Relaxed structures from a DFT study of the gas-phase addition WO2Cl2 + NH3 → WO(NH2)(OH)Cl2

They can include metastable forms and fragments. Learned potentials proposed many of the starting structures.

A free molecule (2 Cl, 3 H, 1 N, 2 O and 1 W atoms, singlet), relaxed in ωB97X-D3(BJ):
9
pbc="F F F"
W 0.237 0.424 -0.107
Cl 2.379 -0.167 -0.721
Cl 1.299 1.953 1.349
N -0.493 -1.209 -0.808
H -0.445 -2.115 -0.359
H -0.977 -1.255 -1.695
O -0.885 0.156 1.411
H -0.71 0.734 2.165
O -0.405 1.479 -1.234

The reactants' complex (2 Cl, 3 H, 1 N, 2 O and 1 W atoms, singlet), relaxed in ωB97X-D3(BJ):
9
pbc="F F F"
W -0.36 0.541 0.737
Cl -1.787 1.695 2.096
Cl -2.124 -0.015 -0.711
O 0.801 1.715 0.335
O 0.326 -0.595 1.797
N 0.662 -0.692 -0.878
H 0.552 -0.263 -1.792
H 0.275 -1.63 -0.923
H 1.654 -0.755 -0.662
